Relaxed structures: Immm K2PtS2(011) on P-3m1 TiS2(0001)

5 cells of K2PtS2(011) on 10 of TiS2(0001), with [11-1] along [1-100]; the film is strained by +0.3% and −4.6% in the plane and +2.1% along its normal. The learned potential PET-MAD placed the film on the substrate, for up to three pairs of terminations. DFT then relaxed up to 6 Å on each side of the interface, with the rest of the substrate held and the rest of the film rigid, and the same atoms of each slab alone.

The interface (40 K, 20 Pt, 120 S and 40 Ti atoms), relaxed in r2SCAN+rVV10:
220
Lattice="0 5.9101 0 -17.0609 0 0 0 0 57.6" pbc="T T F"
S -15.357 0.979 7.032
S -11.944 0.979 7.032
S -8.532 0.979 7.032
S -5.12 0.979 7.032
S -1.708 0.979 7.032
S -13.651 3.934 7.032
S -10.238 3.934 7.032
S -6.826 3.934 7.032
S -3.414 3.934 7.032
S -0.002 3.934 7.032
Ti -15.36 2.942 8.443
Ti -11.947 2.942 8.443
Ti -8.535 2.942 8.443
Ti -5.123 2.942 8.443
Ti -1.711 2.942 8.443
Ti -13.654 5.897 8.443
Ti -10.241 5.897 8.443
Ti -6.829 5.897 8.443
Ti -3.417 5.897 8.443
Ti -0.005 5.897 8.443
S -13.65 1.965 9.847
S -10.238 1.965 9.847
S -6.826 1.965 9.847
S -3.414 1.965 9.847
S -0.002 1.965 9.847
S -15.357 4.92 9.847
S -11.944 4.92 9.847
S -8.532 4.92 9.847
S -5.12 4.92 9.847
S -1.708 4.92 9.847
S -15.355 0.985 12.757
S -11.943 0.985 12.757
S -8.53 0.985 12.757
S -5.118 0.985 12.757
S -1.706 0.985 12.757
S -13.649 3.94 12.757
S -10.236 3.94 12.757
S -6.824 3.94 12.757
S -3.412 3.94 12.757
S 0 3.94 12.757
Ti -13.649 0 14.164
Ti -10.236 0 14.164
Ti -6.824 0 14.164
Ti -3.412 0 14.164
Ti 0 0 14.164
Ti -15.355 2.955 14.164
Ti -11.943 2.955 14.164
Ti -8.53 2.955 14.164
Ti -5.118 2.955 14.164
Ti -1.706 2.955 14.164
S -13.649 1.97 15.57
S -10.236 1.97 15.57
S -6.824 1.97 15.57
S -3.412 1.97 15.57
S 0 1.97 15.57
S -15.355 4.925 15.57
S -11.943 4.925 15.57
S -8.53 4.925 15.57
S -5.118 4.925 15.57
S -1.706 4.925 15.57
S -15.355 0.985 18.481
S -11.943 0.985 18.481
S -8.53 0.985 18.481
S -5.118 0.985 18.481
S -1.706 0.985 18.481
S -13.649 3.94 18.481
S -10.236 3.94 18.481
S -6.824 3.94 18.481
S -3.412 3.94 18.481
S 0 3.94 18.481
Ti -13.649 0 19.888
Ti -10.236 0 19.888
Ti -6.824 0 19.888
Ti -3.412 0 19.888
Ti 0 0 19.888
Ti -15.355 2.955 19.888
Ti -11.943 2.955 19.888
Ti -8.53 2.955 19.888
Ti -5.118 2.955 19.888
Ti -1.706 2.955 19.888
S -13.649 1.97 21.294
S -10.236 1.97 21.294
S -6.824 1.97 21.294
S -3.412 1.97 21.294
S 0 1.97 21.294
S -15.355 4.925 21.294
S -11.943 4.925 21.294
S -8.53 4.925 21.294
S -5.118 4.925 21.294
S -1.706 4.925 21.294
S -15.329 0.996 24.227
S -11.941 0.992 24.25
S -8.551 0.979 24.21
S -5.13 0.976 24.16
S -1.683 0.991 24.176
S -13.635 3.947 24.237
S -10.239 3.933 24.235
S -6.833 3.926 24.187
S -3.404 3.936 24.166
S -17.046 3.954 24.199
Ti -3.412 0.017 25.533
Ti -17.046 0.021 25.59
Ti -8.509 2.945 25.6
Ti -5.102 2.935 25.556
Ti -15.374 2.977 25.602
Ti -11.942 2.971 25.634
Ti -1.715 2.956 25.575
Ti -13.634 5.906 25.64
Ti -10.241 5.891 25.632
Ti -6.836 5.902 25.57
S -6.79 1.956 27.019
S -3.411 1.963 26.993
S -0.012 1.99 27.03
S -8.508 4.904 27.031
S -5.108 4.908 26.964
S -1.726 4.949 26.983
S -13.649 1.981 27.067
S -10.201 1.966 27.064
S -15.375 4.941 27.051
S -11.941 4.925 27.075
K -8.338 0.8 29.656
K -15.168 3.042 29.695
K -11.794 1.883 29.764
K -1.445 4.175 29.919
K -4.87 5.523 29.933
S -10.799 4.863 30.541
S -14.238 0.099 30.55
S -0.57 1.28 30.584
S -3.962 2.554 30.621
S -7.377 3.722 30.569
Pt -2.554 1.087 31.82
Pt -5.97 2.29 31.802
Pt -9.383 3.445 31.763
Pt -12.796 4.602 31.759
Pt -16.21 5.77 31.796
S -4.561 0.846 33.042
S -7.974 2.015 32.998
S -11.377 3.171 32.984
S -14.777 4.339 33.007
S -1.147 5.533 33.032
K -10.442 0.229 33.493
K -13.851 1.398 33.503
K -0.196 2.586 33.531
K -7.044 4.981 33.515
K -3.627 3.795 33.56
K -2.781 0.455 35.717
K -6.193 1.637 35.717
K -9.605 2.819 35.717
K -13.017 4.001 35.717
K -16.43 5.183 35.717
S -12.076 1.02 36.243
S -15.488 2.202 36.243
S -1.839 3.384 36.243
S -5.252 4.566 36.243
S -8.664 5.748 36.243
Pt -14.066 0.769 37.489
Pt -0.418 1.951 37.489
Pt -3.83 3.133 37.489
Pt -7.242 4.315 37.489
Pt -10.654 5.497 37.489
S -16.058 0.514 38.733
S -2.409 1.696 38.733
S -5.821 2.878 38.733
S -9.233 4.06 38.733
S -12.645 5.242 38.733
K -8.291 1.078 39.262
K -11.704 2.26 39.262
K -15.116 3.442 39.262
K -1.467 4.624 39.262
K -4.879 5.806 39.262
K -14.263 0.118 41.458
K -0.614 1.3 41.458
K -4.026 2.482 41.458
K -7.439 3.664 41.458
K -10.851 4.846 41.458
S -6.497 0.683 41.985
S -9.909 1.865 41.985
S -13.322 3.047 41.985
S -16.734 4.229 41.985
S -3.085 5.411 41.985
Pt -8.488 0.431 43.231
Pt -11.9 1.613 43.231
Pt -15.312 2.795 43.231
Pt -1.663 3.977 43.231
Pt -5.076 5.159 43.231
S -10.479 0.177 44.475
S -13.891 1.359 44.475
S -0.242 2.541 44.475
S -3.654 3.723 44.475
S -7.067 4.905 44.475
K -2.713 0.741 45.004
K -6.125 1.923 45.004
K -9.537 3.105 45.004
K -12.949 4.287 45.004
K -16.361 5.469 45.004
K -12.097 1 47.147
K -15.509 2.182 47.147
K -1.86 3.364 47.147
K -5.272 4.546 47.147
K -8.684 5.728 47.147
S -0.936 0.391 47.687
S -4.348 1.573 47.687
S -7.76 2.755 47.687
S -11.173 3.937 47.687
S -14.585 5.119 47.687
Pt -2.931 0.143 48.933
Pt -6.343 1.325 48.933
Pt -9.755 2.507 48.933
Pt -13.167 3.689 48.933
Pt -16.58 4.871 48.933
S -8.318 1.127 50.207
S -11.73 2.308 50.207
S -15.142 3.49 50.207
S -1.493 4.673 50.207
S -4.905 5.855 50.207
K -14.217 0.56 50.62
K -0.568 1.742 50.62
K -3.981 2.924 50.62
K -7.393 4.106 50.62
K -10.805 5.288 50.62

The strained slab of Immm K2PtS2(011) alone (40 K, 20 Pt and 40 S atoms), relaxed in r2SCAN+rVV10:
100
Lattice="0 5.9101 0 -17.0609 0 0 0 0 33.6" pbc="T T F"
K -8.317 0.685 6.552
K -11.729 1.867 6.552
K -15.141 3.049 6.552
K -1.492 4.231 6.552
K -4.905 5.413 6.552
S -14.218 0.116 6.917
S -0.569 1.298 6.917
S -3.981 2.48 6.917
S -7.393 3.662 6.917
S -10.806 4.844 6.917
Pt -2.546 1.094 8.198
Pt -5.959 2.276 8.198
Pt -9.371 3.458 8.198
Pt -12.783 4.64 8.198
Pt -16.195 5.822 8.198
S -4.538 0.852 9.46
S -7.95 2.034 9.46
S -11.362 3.216 9.46
S -14.775 4.398 9.46
S -1.126 5.58 9.46
K -10.437 0.233 9.997
K -13.849 1.415 9.997
K -0.201 2.596 9.997
K -3.613 3.779 9.997
K -7.025 4.96 9.997
K -2.763 0.485 12.156
K -6.175 1.667 12.156
K -9.587 2.849 12.156
K -12.999 4.031 12.156
K -16.412 5.213 12.156
S -12.058 1.05 12.683
S -15.47 2.232 12.683
S -1.822 3.414 12.683
S -5.234 4.596 12.683
S -8.646 5.778 12.683
Pt -14.049 0.799 13.929
Pt -0.4 1.981 13.929
Pt -3.812 3.163 13.929
Pt -7.224 4.345 13.929
Pt -10.636 5.527 13.929
S -16.04 0.544 15.173
S -2.391 1.726 15.173
S -5.803 2.908 15.173
S -9.216 4.09 15.173
S -12.628 5.272 15.173
K -8.274 1.108 15.702
K -11.686 2.29 15.702
K -15.098 3.472 15.702
K -1.449 4.654 15.702
K -4.862 5.836 15.702
K -14.245 0.148 17.898
K -0.596 1.33 17.898
K -4.009 2.512 17.898
K -7.421 3.694 17.898
K -10.833 4.876 17.898
S -6.479 0.713 18.425
S -9.892 1.895 18.425
S -13.304 3.077 18.425
S -16.716 4.259 18.425
S -3.067 5.441 18.425
Pt -8.47 0.461 19.67
Pt -11.882 1.643 19.67
Pt -15.294 2.825 19.67
Pt -1.646 4.007 19.67
Pt -5.058 5.189 19.67
S -10.461 0.207 20.915
S -13.873 1.389 20.915
S -0.225 2.571 20.915
S -3.637 3.753 20.915
S -7.049 4.935 20.915
K -2.695 0.77 21.443
K -6.107 1.953 21.443
K -9.519 3.135 21.443
K -12.931 4.316 21.443
K -16.344 5.498 21.443
K -12.079 1.03 23.587
K -15.491 2.212 23.587
K -1.842 3.394 23.587
K -5.255 4.576 23.587
K -8.667 5.758 23.587
S -0.918 0.421 24.127
S -4.33 1.603 24.127
S -7.743 2.785 24.127
S -11.155 3.967 24.127
S -14.567 5.149 24.127
Pt -2.913 0.173 25.372
Pt -6.325 1.355 25.372
Pt -9.738 2.537 25.372
Pt -13.15 3.719 25.372
Pt -16.562 4.901 25.372
S -8.3 1.156 26.647
S -11.712 2.338 26.647
S -15.124 3.52 26.647
S -1.475 4.702 26.647
S -4.887 5.885 26.647
K -14.199 0.59 27.06
K -0.551 1.772 27.06
K -3.963 2.954 27.06
K -7.375 4.136 27.06
K -10.787 5.318 27.06
